Relaxed structures: I4/mmm CaO2(001) on Fd-3m Si(111)

6 cells of CaO2(001) on 5 of Si(111), with [010] along [1-21]; the film is strained by +1.6% and −2.2% in the plane and +0.4% along its normal. The learned potential PET-MAD placed the film on the substrate, for up to three pairs of terminations. DFT then relaxed up to 6 Å on each side of the interface, with the rest of the substrate held and the rest of the film rigid, and the same atoms of each slab alone.

The interface (36 Ca, 5 H, 72 O and 80 Si atoms), relaxed in r2SCAN+rVV10:
193
Lattice="0 6.6516 0 -9.6007 -3.3258 0 0 0 60.48" pbc="T T F"
H -9.589 -3.32 7.843
H -7.669 0.006 7.843
H -3.829 0.006 7.843
H -5.749 3.332 7.843
H -1.909 3.332 7.843
Si -9.592 -3.322 9.337
Si -7.672 0.004 9.337
Si -3.832 0.004 9.337
Si -5.752 3.33 9.337
Si -1.911 3.33 9.337
Si -7.673 -2.215 10.093
Si -9.593 1.111 10.093
Si -5.753 1.111 10.093
Si -1.913 1.111 10.093
Si -3.833 4.437 10.093
Si -7.671 -2.214 12.442
Si -9.591 1.112 12.442
Si -5.751 1.112 12.442
Si -1.911 1.112 12.442
Si -3.831 4.438 12.442
Si -9.591 -1.106 13.221
Si -5.751 -1.106 13.221
Si -7.671 2.22 13.221
Si -3.831 2.22 13.221
Si -1.911 5.546 13.221
Si -5.76 -1.109 15.568
Si -7.681 2.217 15.568
Si -3.84 2.217 15.568
Si 0 2.217 15.568
Si -1.92 5.543 15.568
Si -7.681 0 16.352
Si -3.84 0 16.352
Si 0 0 16.352
Si -5.76 3.326 16.352
Si -1.92 3.326 16.352
Si -7.681 0 18.704
Si -3.84 0 18.704
Si 0 0 18.704
Si -5.76 3.326 18.704
Si -1.92 3.326 18.704
Si -7.681 -2.217 19.488
Si -5.76 1.109 19.488
Si -1.92 1.109 19.488
Si -3.84 4.434 19.488
Si 0 4.434 19.488
Si -7.681 -2.217 21.839
Si -5.76 1.109 21.839
Si -1.92 1.109 21.839
Si -3.84 4.434 21.839
Si 0 4.434 21.839
Si -5.76 -1.109 22.623
Si -7.681 2.217 22.623
Si -3.84 2.217 22.623
Si 0 2.217 22.623
Si -1.92 5.543 22.623
Si -5.76 -1.109 24.975
Si -7.681 2.217 24.975
Si -3.84 2.217 24.975
Si 0 2.217 24.975
Si -1.92 5.543 24.975
Si -7.681 0 25.759
Si -3.84 0 25.759
Si 0 0 25.759
Si -5.76 3.326 25.759
Si -1.92 3.326 25.759
Si -9.6 -3.323 28.078
Si -7.676 -0.005 28.104
Si -3.844 -0.007 28.114
Si -5.736 3.339 28.128
Si -1.929 3.335 28.126
Si -7.694 -2.236 28.877
Si -9.588 1.125 28.869
Si -5.766 1.112 28.898
Si -1.916 1.1 28.868
Si -3.827 4.455 29.002
Si -7.848 -2.254 31.204
Si -5.8 1.025 31.237
Si -9.544 1.123 31.206
Si -1.946 1.16 31.194
Si -4.123 4.307 31.369
Si -6.035 -1.149 32.093
Si -3.91 2.082 32.094
Si -7.665 2.217 32.07
Si -0.096 2.285 32.057
Si -1.607 5.726 32.229
O -3.017 4.949 32.465
O -0.057 2.365 33.64
O -6.138 -1.111 33.676
O -7.232 2.085 33.723
O -3.645 2.093 33.66
O -0.859 5.756 33.751
O -8.02 2.398 34.964
O -1.671 5.743 35.004
Ca -6.336 0.557 35.426
Ca -0.046 0.914 35.416
Ca -3.342 3.867 35.358
Ca -0.031 3.881 35.407
Ca -6.372 4.124 35.514
Ca -3.319 0.82 35.552
O -4.698 -0.979 35.981
O -8.029 -0.934 36.001
O -4.939 2.375 36.016
O -1.655 2.41 35.985
O -3.123 0.642 37.809
O -0.033 0.566 37.786
O -6.509 0.79 37.797
O -6.537 3.97 37.807
O -3.129 4.133 37.794
O -0.022 4.218 37.789
Ca -4.824 -0.952 38.318
Ca -8.043 -0.934 38.315
Ca -4.827 2.386 38.33
Ca -1.616 2.399 38.309
Ca -8.009 2.379 38.803
Ca -1.641 5.706 38.804
O -6.426 0.718 39.277
O -3.225 0.718 39.277
O -0.025 0.718 39.277
O -6.426 4.043 39.277
O -3.225 4.043 39.277
O -0.025 4.043 39.277
O -8.026 -0.945 41.103
O -4.825 -0.945 41.103
O -8.026 2.381 41.103
O -4.825 2.381 41.103
O -1.625 2.381 41.103
O -1.625 5.707 41.103
Ca -6.425 0.718 41.856
Ca -3.225 0.718 41.856
Ca -0.025 0.718 41.856
Ca -6.425 4.044 41.856
Ca -3.225 4.044 41.856
Ca -0.025 4.044 41.856
O -8.026 -0.945 42.608
O -4.825 -0.945 42.608
O -8.026 2.381 42.608
O -4.825 2.381 42.608
O -1.625 2.381 42.608
O -1.625 5.706 42.608
O -6.426 0.718 44.434
O -3.225 0.718 44.434
O -0.025 0.718 44.434
O -6.426 4.044 44.434
O -3.225 4.044 44.434
O -0.025 4.044 44.434
Ca -8.025 -0.945 45.187
Ca -4.825 -0.945 45.187
Ca -8.025 2.381 45.187
Ca -4.825 2.381 45.187
Ca -1.625 2.381 45.187
Ca -1.625 5.707 45.187
O -6.426 0.718 45.939
O -3.225 0.718 45.939
O -0.025 0.718 45.939
O -6.426 4.043 45.939
O -3.225 4.043 45.939
O -0.025 4.043 45.939
O -8.026 -0.945 47.765
O -4.825 -0.945 47.765
O -8.026 2.381 47.765
O -4.825 2.381 47.765
O -1.625 2.381 47.765
O -1.625 5.707 47.765
Ca -6.433 0.719 48.5
Ca -3.233 0.719 48.5
Ca -0.033 0.719 48.5
Ca -6.433 4.045 48.5
Ca -3.233 4.045 48.5
Ca -0.033 4.045 48.5
O -8.037 -0.941 49.264
O -4.837 -0.941 49.264
O -8.037 2.385 49.264
O -4.837 2.385 49.264
O -1.637 2.385 49.264
O -1.637 5.711 49.264
O -6.425 0.711 51.123
O -3.224 0.711 51.123
O -0.024 0.711 51.123
O -6.425 4.037 51.123
O -3.224 4.037 51.123
O -0.024 4.037 51.123
Ca -8.026 -0.952 51.812
Ca -4.826 -0.952 51.812
Ca -8.026 2.374 51.812
Ca -4.826 2.374 51.812
Ca -1.626 2.374 51.812
Ca -1.626 5.699 51.812
O -6.426 0.709 52.633
O -3.226 0.71 52.633
O -0.026 0.71 52.633
O -6.426 4.035 52.633
O -3.226 4.035 52.633
O -0.026 4.035 52.633

The strained slab of I4/mmm CaO2(001) alone (36 Ca and 72 O atoms), relaxed in r2SCAN+rVV10:
108
Lattice="0 6.6516 0 -9.6007 -3.3258 0 0 0 32" pbc="T T F"
O -8.032 -0.936 6.919
O -4.831 -0.937 6.919
O -8.032 2.389 6.92
O -4.832 2.389 6.92
O -1.631 2.391 6.92
O -1.631 5.716 6.92
Ca -6.432 0.725 7.728
Ca -3.231 0.724 7.729
Ca -0.031 0.725 7.729
Ca -6.432 4.051 7.729
Ca -3.231 4.05 7.728
Ca -0.031 4.05 7.73
O -8.031 -0.939 8.424
O -4.831 -0.938 8.425
O -8.031 2.387 8.425
O -4.831 2.388 8.425
O -1.631 2.386 8.425
O -1.631 5.712 8.425
O -6.439 0.738 10.265
O -3.239 0.739 10.266
O -0.038 0.739 10.265
O -6.439 4.064 10.266
O -3.239 4.065 10.265
O -0.038 4.064 10.266
Ca -8.035 -0.93 10.998
Ca -4.835 -0.93 10.997
Ca -8.035 2.396 10.995
Ca -4.835 2.396 10.995
Ca -1.634 2.396 10.996
Ca -1.634 5.722 10.996
O -6.431 0.727 11.758
O -3.23 0.727 11.758
O -0.03 0.727 11.758
O -6.431 4.053 11.758
O -3.23 4.053 11.758
O -0.03 4.053 11.758
O -8.031 -0.936 13.584
O -4.83 -0.936 13.584
O -8.031 2.39 13.584
O -4.83 2.39 13.584
O -1.63 2.39 13.584
O -1.63 5.715 13.584
Ca -6.43 0.727 14.336
Ca -3.23 0.727 14.336
Ca -0.03 0.727 14.336
Ca -6.43 4.053 14.336
Ca -3.23 4.053 14.336
Ca -0.03 4.053 14.336
O -8.031 -0.936 15.089
O -4.83 -0.936 15.089
O -8.031 2.39 15.089
O -4.83 2.39 15.089
O -1.63 2.39 15.089
O -1.63 5.715 15.089
O -6.431 0.727 16.915
O -3.23 0.727 16.915
O -0.03 0.727 16.915
O -6.431 4.053 16.915
O -3.23 4.053 16.915
O -0.03 4.053 16.915
Ca -8.03 -0.936 17.667
Ca -4.83 -0.936 17.667
Ca -8.03 2.39 17.667
Ca -4.83 2.39 17.667
Ca -1.63 2.39 17.667
Ca -1.63 5.715 17.667
O -6.431 0.727 18.42
O -3.23 0.727 18.42
O -0.03 0.727 18.42
O -6.431 4.053 18.42
O -3.23 4.053 18.42
O -0.03 4.053 18.42
O -8.031 -0.936 20.246
O -4.83 -0.936 20.246
O -8.031 2.39 20.246
O -4.83 2.39 20.246
O -1.63 2.39 20.246
O -1.63 5.715 20.246
Ca -6.438 0.728 20.981
Ca -3.238 0.728 20.981
Ca -0.038 0.728 20.981
Ca -6.438 4.054 20.981
Ca -3.238 4.054 20.981
Ca -0.038 4.054 20.981
O -8.043 -0.932 21.744
O -4.842 -0.932 21.744
O -8.043 2.394 21.744
O -4.842 2.394 21.744
O -1.642 2.394 21.744
O -1.642 5.72 21.744
O -6.43 0.72 23.604
O -3.229 0.72 23.604
O -0.029 0.72 23.604
O -6.43 4.046 23.604
O -3.229 4.046 23.604
O -0.029 4.046 23.604
Ca -8.031 -0.943 24.292
Ca -4.831 -0.943 24.292
Ca -8.031 2.383 24.292
Ca -4.831 2.383 24.292
Ca -1.631 2.383 24.292
Ca -1.631 5.708 24.292
O -6.431 0.719 25.113
O -3.231 0.719 25.113
O -0.031 0.718 25.113
O -6.431 4.044 25.113
O -3.231 4.044 25.113
O -0.031 4.044 25.113
